Relaxed structures from a DFT study of a vacancy of Hf next to a vacancy of O in HfZrO4 (Pc); polar orthorhombic phase, Hf and Zr in alternate (001) planes, on the O site with 2 Hf and 1 Zr at a mean 2.11 Å

They can include metastable forms, forms that only their symmetry keeps from distorting, and reference structures, such as a clean host or a free molecule. Many lattices were held, and may come from another functional. Learned potentials proposed many of the starting structures, and made any amorphous part.

A supercell with the defect (23 Hf, 95 O and 24 Zr atoms, charge -1, net moment 1 μB), relaxed in HSE06:
142
Lattice="-5.2731 -10.1022 5.0861 -5.25 5.0511 -10.1482 5.2808 -5.0511 -10.1641" pbc="T T T"
Zr -0.146 -1.172 -17.77
O -1.405 -4.876 -16.493
O -1.334 0.241 -16.461
O -0.708 -2.178 -15.969
O -3.298 -2.926 -15.875
Hf -2.441 -6.222 -15.231
Hf 0.137 -3.837 -15.23
Hf -2.477 -1.137 -15.231
O -3.816 -5.256 -13.957
O -1.194 -4.881 -13.975
O -1.148 0.151 -13.958
O -3.744 -0.251 -13.858
O -1.89 -7.256 -13.451
O -4.525 -7.922 -13.407
O -4.551 -2.878 -13.396
O 0.722 -2.848 -13.447
O -1.879 -2.213 -13.396
Zr -2.762 -8.917 -12.662
Zr -5.427 -6.242 -12.671
Zr -0.163 -6.24 -12.684
Zr -2.794 -3.855 -12.689
Zr 2.47 -3.811 -12.68
Zr -0.137 -1.189 -12.667
Zr -2.729 1.08 -12.692
O -4.005 -10.31 -11.4
O -1.376 -9.956 -11.416
O -4.051 -5.23 -11.407
O 1.223 -5.226 -11.428
O -1.405 -4.884 -11.433
O 3.839 -4.856 -11.408
O -1.393 0.174 -11.384
O -4.002 -0.24 -11.33
O -3.344 -7.913 -10.88
O -0.721 -7.278 -10.921
O 1.906 -2.823 -10.919
O -5.988 -2.199 -10.876
O -3.336 2.205 -10.866
O -5.969 -7.24 -10.849
O -3.321 -2.89 -10.823
O -0.712 -2.181 -10.85
Hf -5.093 -3.866 -10.152
Hf 0.181 -3.887 -10.166
Hf -5.077 1.193 -10.173
Hf -2.439 -11.273 -10.145
Hf -5.069 -8.934 -10.145
Hf 0.231 -8.905 -10.141
Hf -2.443 -6.227 -10.145
Hf 2.786 -6.216 -10.1
Hf -2.453 -1.2 -10.115
O -3.795 -10.266 -8.886
O -1.158 -9.941 -8.912
O -3.851 -5.258 -8.898
O 1.405 -5.171 -8.918
O -6.49 -4.853 -8.869
O -1.205 -4.86 -8.933
O 4.083 -4.883 -8.888
O -6.435 0.187 -8.882
O -1.165 0.224 -8.878
O -3.794 -0.164 -8.836
O -1.916 -12.259 -8.352
O 0.718 -7.904 -8.353
O -7.239 -7.273 -8.38
O -1.913 -7.26 -8.404
O -4.557 -2.854 -8.358
O 0.705 -2.83 -8.416
O -4.577 -7.924 -8.331
O 3.329 -7.221 -8.313
O -7.2 -2.172 -8.326
O -1.864 -2.176 -8.293
O -4.523 2.177 -8.323
Zr -0.058 -1.114 -7.753
Zr -0.137 -11.273 -7.615
Zr -2.768 -8.891 -7.606
Zr 2.467 -8.898 -7.589
Zr -5.444 -6.233 -7.623
Zr -8.065 -3.868 -7.607
Zr -2.776 -3.899 -7.639
Zr -5.416 -1.177 -7.611
Zr -2.784 1.186 -7.568
Zr -0.132 -6.164 -7.536
Zr 2.398 -3.848 -7.5
O -1.537 -4.999 -6.464
O 1.416 -5.427 -6.435
O -4.114 -5.183 -6.355
O -4.042 -10.262 -6.326
O 1.214 -10.293 -6.335
O -1.404 -9.929 -6.344
O -9.32 -5.203 -6.285
O -6.71 -4.86 -6.325
O -4.088 -0.16 -6.294
O -1.397 -0.178 -6.288
O 1.842 -2.7 -5.949
O -0.718 -12.311 -5.82
O -3.358 -7.872 -5.814
O -0.706 -7.268 -5.788
O -6.011 -7.235 -5.806
O -8.615 -2.845 -5.794
O -3.236 -2.848 -5.802
O -5.958 -2.193 -5.799
O -3.332 2.156 -5.764
Hf -2.422 -11.288 -5.067
Hf -5.058 -8.877 -5.096
Hf -2.411 -6.178 -5.065
Hf -5.082 -3.87 -5.077
Hf 0.172 -13.955 -5.023
Hf 0.191 -8.917 -5.047
Hf -7.717 -6.186 -5.05
Hf -2.631 -1.143 -4.949
O -3.814 -10.261 -3.824
O -1.195 -9.932 -3.81
O -9.081 -5.218 -3.78
O -3.884 -5.242 -3.827
O -6.456 -4.862 -3.811
O -1.329 -4.915 -3.751
O -3.893 -0.141 -3.772
O -1.279 0.233 -3.8
O -1.897 -12.305 -3.315
O -4.553 -7.916 -3.278
O -1.903 -7.273 -3.283
O -7.198 -7.236 -3.28
O -4.47 -2.807 -3.344
O -1.813 -2.188 -3.341
Zr -0.138 -6.14 -2.604
Zr -2.744 -3.915 -2.587
Zr -2.763 -8.881 -2.511
Zr -5.418 -6.242 -2.538
O 0.662 -2.991 -2.54
Zr -0.234 -1.099 -2.437
O -4.101 -10.242 -1.272
O -1.438 -9.932 -1.255
O -4.022 -5.242 -1.266
O -1.383 -4.836 -1.232
O -6.04 -7.358 -0.782
O -3.369 -7.906 -0.683
O -3.345 -2.843 -0.733
O -0.744 -2.114 -0.582
Hf -2.489 -11.322 -0.007
Hf -5.101 -8.951 0.031
Hf -2.428 -6.222 0.007
O -3.92 -10.364 1.291
O -3.822 -5.23 1.272
O -4.58 -7.944 1.801
